Relaxed structures from a DFT study of Rh on Si's site at the 90° Shockley partial in Si (Fd-3m)

They can include metastable forms and reference structures, such as a clean host or a free molecule. Learned potentials proposed many of the starting structures, and made any amorphous part.

The defect in the dipole's cell (RhSi575, charge -1), relaxed in r2SCAN:
576
Lattice="18.8602 -18.9094 0.0129 21.0645 18.9094 -0.0214 0 0 15.3992" pbc="T T T"
Si 21.817 -15.348 0.01
Si 21.733 -12.99 0.009
Si 23.918 -12.157 0.011
Si 10.543 -9.882 0.007
Si 17.256 -9.85 0.007
Si 23.901 -9.815 0.012
Si 19.485 -9.057 0.01
Si 19.527 -6.696 0.014
Si 26.139 -6.693 0.013
Si 8.261 -5.885 0.004
Si 15.072 -5.903 0.005
Si 21.757 -5.899 0.015
Si 28.35 -5.937 0.036
Si 15.175 -3.535 0.007
Si 21.87 -3.542 0.02
Si 3.678 -2.757 0.008
Si 17.451 -2.76 0.012
Si 24.105 -2.744 0.019
Si 17.747 -0.41 0.021
Si 24.372 -0.394 0.014
Si 1.067 0.393 0.002
Si 19.988 0.394 0.01
Si 20.258 2.745 0.017
Si 26.961 2.723 0.023
Si 7.335 2.794 -0.002
Si 13.741 2.894 0.02
Si 29.273 3.428 0.047
Si 22.505 3.544 0.02
Si 15.952 3.601 0.013
Si 29.337 5.823 0.022
Si 16.014 5.936 0.011
Si 22.614 5.903 0.011
Si 31.588 6.62 -0.013
Si 18.226 6.704 0.007
Si 24.857 6.682 0.015
Si 18.25 9.05 0.002
Si 24.89 9.048 0.003
Si 11.642 9.072 -0.01
Si 13.849 9.83 0.019
Si 20.457 9.846 -0.003
Si 27.127 9.828 0.008
Si 13.828 12.164 0.04
Si 20.423 12.202 -0.014
Si 27.104 12.204 -0.007
Si 16.033 12.91 -0.008
Si 22.631 12.995 -0.014
Si 28.416 -3.599 0.06
Si 30.626 -2.883 0.134
Si 3.337 -0.398 0.064
Si 7.626 0.43 0.065
Si 13.351 0.61 0.268
Si 31.006 -0.606 0.592
Si 11.135 0.617 1.257
Si 33.251 -0.597 1.597
Si 11.725 -3.427 1.804
Si 37.658 0.387 1.841
Si 10.574 2.869 1.76
Si 16.294 -16.16 1.909
Si 18.499 -15.354 1.924
Si 18.409 -12.997 1.927
Si 25.02 -12.956 1.922
Si 13.882 -12.271 1.924
Si 20.619 -12.202 1.931
Si 13.888 -9.875 1.922
Si 20.595 -9.845 1.933
Si 27.187 -9.815 1.912
Si 16.13 -9.071 1.935
Si 29.407 -9.096 1.932
Si 9.43 -9.048 1.935
Si 22.804 -9.041 1.938
Si 29.408 -6.778 1.944
Si 16.171 -6.693 1.941
Si 22.839 -6.691 1.941
Si 9.437 -6.642 1.924
Si 18.42 -5.911 1.941
Si 25.055 -5.906 1.937
Si 11.69 -5.828 1.865
Si 25.149 -3.555 1.947
Si 4.835 -3.534 1.938
Si 18.528 -3.547 1.949
Si 33.738 -2.88 1.893
Si 20.781 -2.753 1.945
Si 7.059 -2.705 1.95
Si 14.064 -2.704 1.912
Si 23.275 0.403 1.933
Si 4.067 2.762 1.924
Si 16.966 2.751 1.944
Si 23.596 2.75 1.949
Si 32.703 3.36 1.905
Si 19.193 3.541 1.945
Si 6.219 3.61 1.901
Si 12.708 3.73 1.924
Si 32.705 5.78 1.906
Si 19.297 5.896 1.934
Si 25.971 5.887 1.943
Si 12.731 6.039 1.932
Si 14.948 6.735 1.935
Si 21.52 6.696 1.936
Si 8.338 6.772 1.864
Si 28.262 9.031 1.935
Si 14.954 9.062 1.938
Si 21.556 9.056 1.926
Si 17.158 9.831 1.931
Si 23.78 9.848 1.926
Si 17.127 12.169 1.925
Si 23.756 12.213 1.916
Si 19.311 12.987 1.91
Si 25.981 13.008 1.919
Si 19.216 15.34 1.894
Si 21.398 16.144 1.898
Si 21.047 18.499 1.885
Si 31.603 -6.019 2.011
Si 27.363 -2.782 1.973
Si 14.534 -0.374 2.015
Si 21.024 -0.399 1.951
Si 27.552 -0.419 1.959
Si 4.469 0.415 1.986
Si 16.755 0.396 1.972
Si 30.349 2.625 2.015
Si 25.878 3.519 1.962
Si 28.237 6.635 1.961
Si 31.582 -3.697 2.073
Si 6.786 -0.338 2.099
Si 29.759 0.317 2.316
Si 11.237 -0.341 3.466
Si 34.242 0.326 3.605
Si 36.554 -0.42 3.734
Si 9.462 3.686 3.695
Si 19.63 -16.149 3.85
Si 15.055 -13.02 3.844
Si 26.089 -9.067 3.845
Si 12.776 -9.038 3.84
Si 12.796 -6.637 3.822
Si 34.814 -3.603 3.843
Si 8.313 -3.389 3.849
Si 10.664 -2.65 3.753
Si 3.317 -0.404 3.85
Si 1.077 0.401 3.811
Si 33.971 2.69 3.8
Si 13.682 2.784 3.833
Si 36.194 3.521 3.813
Si 9.446 6.011 3.767
Si 31.602 6.625 3.843
Si 20.446 9.836 3.849
Si 20.416 12.193 3.836
Si 27.148 12.253 3.841
Si 16.023 12.959 3.844
Si 22.622 12.988 3.837
Si 22.522 15.345 3.824
Si 18.108 16.145 3.812
Si 21.818 -15.344 3.859
Si 21.726 -12.993 3.857
Si 17.279 -12.22 3.852
Si 23.919 -12.193 3.857
Si 10.546 -9.878 3.855
Si 17.261 -9.854 3.855
Si 23.889 -9.85 3.859
Si 19.487 -9.063 3.859
Si 19.527 -6.702 3.863
Si 26.097 -6.739 3.862
Si 28.312 -6.037 3.863
Si 15.06 -5.875 3.865
Si 21.751 -5.904 3.866
Si 8.325 -5.806 3.858
Si 28.331 -3.73 3.878
Si 15.136 -3.497 3.874
Si 21.859 -3.549 3.869
Si 3.656 -2.763 3.851
Si 24.084 -2.757 3.872
Si 17.432 -2.747 3.878
Si 17.722 -0.396 3.942
Si 24.287 -0.401 3.874
Si 13.436 0.425 3.909
Si 19.988 0.394 3.91
Si 26.502 0.371 3.863
Si 20.265 2.746 3.873
Si 26.972 2.703 3.901
Si 7.288 2.895 3.854
Si 15.9 3.549 3.864
Si 22.511 3.545 3.874
Si 29.347 5.819 3.908
Si 15.991 5.901 3.861
Si 22.623 5.908 3.862
Si 18.209 6.677 3.859
Si 24.867 6.696 3.863
Si 11.64 6.773 3.856
Si 18.241 9.025 3.851
Si 11.64 9.092 3.864
Si 24.907 9.069 3.851
Si 13.861 9.807 3.872
Si 27.15 9.861 3.854
Si 13.85 12.127 3.896
Si 30.47 -2.88 4.005
Si 29.311 3.421 3.967
Si 7.7 0.605 4.116
Si 29.892 -0.634 4.499
Si 9.903 0.609 5.122
Si 27.714 -0.609 5.589
Si 33.437 -0.429 5.649
Si 10.439 2.855 5.629
Si 11.715 -3.437 5.739
Si 37.684 0.391 5.662
Si 8.352 6.752 5.718
Si 19.22 15.345 5.739
Si 21.406 16.149 5.747
Si 21.092 18.51 5.716
Si 16.288 -16.16 5.765
Si 18.496 -15.36 5.777
Si 18.406 -13.001 5.781
Si 25.017 -12.941 5.796
Si 13.936 -12.213 5.772
Si 20.616 -12.208 5.785
Si 20.588 -9.852 5.788
Si 13.916 -9.836 5.764
Si 27.195 -9.824 5.766
Si 9.431 -9.053 5.784
Si 16.152 -9.051 5.78
Si 22.797 -9.057 5.785
Si 29.401 -9.06 5.799
Si 16.188 -6.683 5.781
Si 22.826 -6.71 5.793
Si 29.403 -6.739 5.81
Si 9.437 -6.65 5.781
Si 31.614 -6.013 5.826
Si 18.434 -5.906 5.789
Si 25.036 -5.938 5.79
Si 11.685 -5.836 5.761
Si 25.103 -3.602 5.801
Si 4.819 -3.546 5.769
Si 18.546 -3.547 5.793
Si 27.313 -2.894 5.792
Si 20.798 -2.751 5.801
Si 33.711 -2.795 5.751
Si 7.029 -2.706 5.764
Si 14.026 -2.699 5.824
Si 21.078 -0.401 5.824
Si 4.306 0.408 5.804
Si 23.318 0.402 5.829
Si 16.951 2.745 5.795
Si 4.067 2.774 5.774
Si 23.601 2.753 5.802
Si 19.186 3.532 5.794
Si 25.874 3.528 5.807
Si 32.852 3.5 5.764
Si 6.226 3.632 5.797
Si 12.653 3.587 5.76
Si 12.698 5.934 5.77
Si 19.294 5.889 5.785
Si 25.97 5.894 5.792
Si 32.78 5.874 5.762
Si 14.914 6.691 5.786
Si 21.519 6.689 5.785
Si 28.23 6.655 5.811
Si 14.939 9.029 5.795
Si 21.555 9.049 5.774
Si 28.259 9.044 5.785
Si 17.146 9.813 5.769
Si 23.778 9.841 5.775
Si 17.126 12.156 5.753
Si 23.751 12.204 5.762
Si 19.309 12.987 5.757
Si 25.972 12.999 5.762
Si 31.591 -3.696 5.866
Si 6.519 -0.372 5.873
Si 16.597 0.402 5.868
Si 30.627 2.677 5.863
Si 14.271 -0.337 5.957
Si 31.256 0.373 6.062
Si 9.809 -0.372 7.308
Si 34.826 -3.638 7.644
Si 10.411 -2.681 7.594
Si 36.723 -0.412 7.624
Si 26.833 0.331 7.633
Si 34.517 0.37 7.557
Si 9.458 3.682 7.589
Si 9.438 6.007 7.646
Si 19.628 -16.15 7.707
Si 21.817 -15.347 7.712
Si 15.067 -13.002 7.704
Si 21.733 -12.988 7.711
Si 17.289 -12.204 7.71
Si 23.919 -12.156 7.714
Si 10.55 -9.873 7.71
Si 17.266 -9.838 7.711
Si 23.902 -9.813 7.714
Si 12.786 -9.058 7.693
Si 19.493 -9.05 7.715
Si 26.11 -9.028 7.693
Si 12.82 -6.671 7.673
Si 19.534 -6.689 7.72
Si 26.141 -6.688 7.714
Si 8.261 -5.884 7.704
Si 15.077 -5.899 7.708
Si 21.764 -5.895 7.723
Si 28.353 -5.92 7.734
Si 28.408 -3.578 7.747
Si 8.187 -3.509 7.693
Si 15.18 -3.532 7.711
Si 21.879 -3.535 7.73
Si 3.68 -2.754 7.708
Si 17.458 -2.758 7.72
Si 24.118 -2.744 7.732
Si 17.761 -0.409 7.736
Si 24.5 -0.404 7.691
Si 1.072 0.397 7.707
Si 20.01 0.391 7.737
Si 20.263 2.743 7.722
Si 27.034 2.693 7.688
Si 34.007 2.7 7.694
Si 7.332 2.796 7.699
Si 13.739 2.893 7.721
Si 22.51 3.54 7.725
Si 36.215 3.542 7.686
Si 15.949 3.601 7.715
Si 29.366 5.809 7.719
Si 16.013 5.936 7.712
Si 22.616 5.9 7.713
Si 31.609 6.633 7.691
Si 18.224 6.704 7.705
Si 24.859 6.68 7.716
Si 11.641 6.754 7.69
Si 18.25 9.048 7.696
Si 24.891 9.047 7.703
Si 11.641 9.08 7.702
Si 13.854 9.824 7.72
Si 20.455 9.849 7.695
Si 27.126 9.833 7.706
Si 13.839 12.155 7.742
Si 20.424 12.204 7.684
Si 27.103 12.208 7.692
Si 16.032 12.936 7.668
Si 22.631 12.999 7.686
Si 22.537 15.358 7.677
Si 18.116 16.134 7.66
Si 30.63 -2.873 7.823
Si 3.341 -0.395 7.766
Si 7.621 0.431 7.764
Si 29.348 3.403 7.751
Si 13.346 0.61 7.969
Si 31.144 -0.61 8.194
Si 11.13 0.616 8.956
Si 33.312 -0.63 9.287
Si 11.723 -3.427 9.505
Si 10.572 2.868 9.46
Si 16.304 -16.157 9.629
Si 18.507 -15.35 9.635
Si 18.416 -12.992 9.634
Si 25.024 -12.948 9.625
Si 13.89 -12.265 9.629
Si 20.625 -12.195 9.636
Si 13.894 -9.871 9.625
Si 20.604 -9.838 9.637
Si 27.194 -9.799 9.617
Si 16.134 -9.066 9.638
Si 29.406 -9.062 9.641
Si 9.431 -9.046 9.636
Si 22.814 -9.03 9.642
Si 16.177 -6.688 9.644
Si 22.858 -6.68 9.647
Si 9.437 -6.641 9.624
Si 18.427 -5.906 9.646
Si 25.076 -5.887 9.644
Si 11.69 -5.827 9.567
Si 4.833 -3.532 9.639
Si 33.77 -2.908 9.578
Si 14.062 -2.704 9.613
Si 23.405 0.385 9.64
Si 37.697 0.393 9.584
Si 23.629 2.741 9.637
Si 4.069 2.766 9.627
Si 16.965 2.753 9.644
Si 32.72 3.365 9.617
Si 19.192 3.543 9.643
Si 25.913 3.49 9.63
Si 6.221 3.616 9.603
Si 12.706 3.73 9.625
Si 32.717 5.783 9.611
Si 19.296 5.898 9.633
Si 25.986 5.868 9.628
Si 12.731 6.038 9.634
Si 28.244 6.637 9.642
Si 14.947 6.736 9.636
Si 21.519 6.697 9.634
Si 8.341 6.784 9.568
Si 28.264 9.033 9.625
Si 14.954 9.063 9.642
Si 21.555 9.057 9.624
Si 17.158 9.833 9.618
Si 23.779 9.849 9.624
Si 17.127 12.17 9.603
Si 23.755 12.213 9.615
Si 19.312 12.985 9.608
Si 25.979 13.01 9.618
Si 19.216 15.336 9.59
Si 21.398 16.144 9.599
Si 21.073 18.502 9.605
Si 29.413 -6.733 9.657
Si 31.615 -6.005 9.701
Si 18.541 -3.541 9.655
Si 25.185 -3.538 9.657
Si 27.403 -2.754 9.684
Si 7.057 -2.704 9.65
Si 20.8 -2.748 9.656
Si 14.531 -0.375 9.715
Si 21.106 -0.4 9.658
Si 27.745 -0.42 9.673
Si 4.469 0.418 9.691
Si 16.749 0.398 9.673
Si 30.4 2.564 9.727
Si 31.603 -3.684 9.772
Si 6.785 -0.337 9.8
Si 30.001 0.189 10.02
Si 11.233 -0.342 11.164
Si 36.531 -0.439 11.435
Si 34.189 0.273 11.351
Si 9.463 3.688 11.395
Si 15.044 -13.038 11.55
Si 12.773 -9.041 11.541
Si 26.125 -9.003 11.549
Si 12.795 -6.639 11.522
Si 34.835 -3.656 11.528
Si 8.311 -3.389 11.548
Si 10.661 -2.65 11.452
Si 1.088 0.405 11.53
Si 33.942 2.644 11.52
Si 13.682 2.783 11.531
Si 36.17 3.5 11.525
Si 9.447 6.013 11.466
Si 31.597 6.622 11.54
Si 24.872 6.686 11.548
Si 18.238 9.033 11.546
Si 24.908 9.061 11.543
Si 20.445 9.837 11.548
Si 27.149 9.859 11.547
Si 20.414 12.192 11.537
Si 27.147 12.252 11.539
Si 16.031 12.925 11.533
Si 22.62 12.986 11.537
Si 22.517 15.342 11.526
Si 18.111 16.132 11.51
Si 19.64 -16.142 11.557
Si 21.828 -15.332 11.563
Si 21.741 -12.976 11.56
Si 17.271 -12.227 11.556
Si 23.935 -12.165 11.559
Si 10.546 -9.881 11.556
Si 17.26 -9.858 11.558
Si 23.921 -9.812 11.561
Si 19.489 -9.06 11.561
Si 19.538 -6.698 11.565
Si 26.171 -6.654 11.566
Si 15.058 -5.875 11.565
Si 21.767 -5.893 11.569
Si 28.389 -5.872 11.578
Si 8.324 -5.806 11.558
Si 15.135 -3.497 11.574
Si 21.892 -3.536 11.576
Si 28.513 -3.511 11.595
Si 3.653 -2.764 11.554
Si 17.431 -2.746 11.575
Si 24.13 -2.737 11.583
Si 3.323 -0.404 11.56
Si 17.73 -0.396 11.63
Si 24.449 -0.392 11.605
Si 13.43 0.424 11.605
Si 20.004 0.394 11.588
Si 26.733 0.365 11.633
Si 20.273 2.746 11.565
Si 26.992 2.717 11.59
Si 7.289 2.896 11.554
Si 29.297 3.443 11.625
Si 22.522 3.541 11.557
Si 15.899 3.551 11.563
Si 29.345 5.829 11.585
Si 15.991 5.903 11.561
Si 22.626 5.904 11.553
Si 18.207 6.684 11.556
Si 11.639 6.777 11.554
Si 11.639 9.098 11.562
Si 13.857 9.816 11.573
Si 13.843 12.138 11.598
Si 30.678 -2.577 11.666
Si 7.7 0.606 11.817
Rh 31.367 -0.371 11.88
Si 9.904 0.609 12.822
Si 33.278 -0.619 13.315
Si 10.441 2.854 13.327
Si 11.713 -3.438 13.438
Si 37.651 0.375 13.365
Si 8.354 6.758 13.415
Si 19.212 15.339 13.445
Si 21.398 16.145 13.45
Si 21.072 18.506 13.42
Si 16.28 -16.172 13.466
Si 18.49 -15.363 13.478
Si 18.407 -13.001 13.481
Si 25.021 -12.937 13.495
Si 13.891 -12.261 13.471
Si 20.619 -12.201 13.484
Si 13.894 -9.87 13.463
Si 20.6 -9.841 13.486
Si 27.199 -9.816 13.463
Si 9.427 -9.054 13.481
Si 16.134 -9.071 13.478
Si 22.813 -9.033 13.484
Si 29.4 -9.048 13.492
Si 9.434 -6.651 13.479
Si 16.179 -6.697 13.478
Si 22.859 -6.679 13.491
Si 29.408 -6.723 13.504
Si 31.604 -5.981 13.525
Si 18.427 -5.914 13.485
Si 25.078 -5.881 13.491
Si 11.683 -5.837 13.46
Si 31.608 -3.652 13.54
Si 4.818 -3.551 13.469
Si 18.542 -3.553 13.487
Si 25.196 -3.531 13.506
Si 33.783 -2.893 13.466
Si 20.796 -2.752 13.492
Si 27.428 -2.76 13.521
Si 7.028 -2.708 13.464
Si 14.023 -2.699 13.521
Si 21.078 -0.402 13.499
Si 4.313 0.41 13.509
Si 23.319 0.404 13.491
Si 30.444 2.587 13.538
Si 16.953 2.746 13.49
Si 4.073 2.776 13.475
Si 23.596 2.755 13.494
Si 32.734 3.387 13.459
Si 19.188 3.535 13.485
Si 25.866 3.534 13.495
Si 6.23 3.636 13.497
Si 12.655 3.585 13.457
Si 32.722 5.795 13.46
Si 12.7 5.931 13.465
Si 19.295 5.894 13.48
Si 25.965 5.897 13.486
Si 14.914 6.694 13.486
Si 21.521 6.687 13.478
Si 28.224 6.657 13.498
Si 14.936 9.034 13.495
Si 21.555 9.048 13.471
Si 28.255 9.044 13.479
Si 17.146 9.809 13.472
Si 23.78 9.835 13.47
Si 17.124 12.149 13.46
Si 23.751 12.2 13.46
Si 19.306 12.982 13.46
Si 25.972 12.994 13.462
Si 6.523 -0.373 13.576
Si 27.873 -0.44 13.573
Si 16.594 0.403 13.554
Si 14.269 -0.337 13.651
Si 30.271 0.179 13.793
Si 9.813 -0.372 15.009
Si 34.361 0.316 15.177
Si 10.411 -2.682 15.294
Si 36.619 -0.426 15.296
Si 9.46 3.68 15.287
Si 9.438 6.004 15.342
Si 19.629 -16.153 15.402
Si 15.046 -13.025 15.397
Si 17.271 -12.218 15.405
Si 12.778 -9.066 15.39
Si 26.108 -9.032 15.39
Si 12.815 -6.677 15.37
Si 34.833 -3.676 15.388
Si 8.187 -3.51 15.392
Si 26.633 0.379 15.387
Si 33.954 2.66 15.368
Si 36.175 3.516 15.372
Si 11.643 6.747 15.383
Si 22.535 15.354 15.376
Si 18.105 16.13 15.369
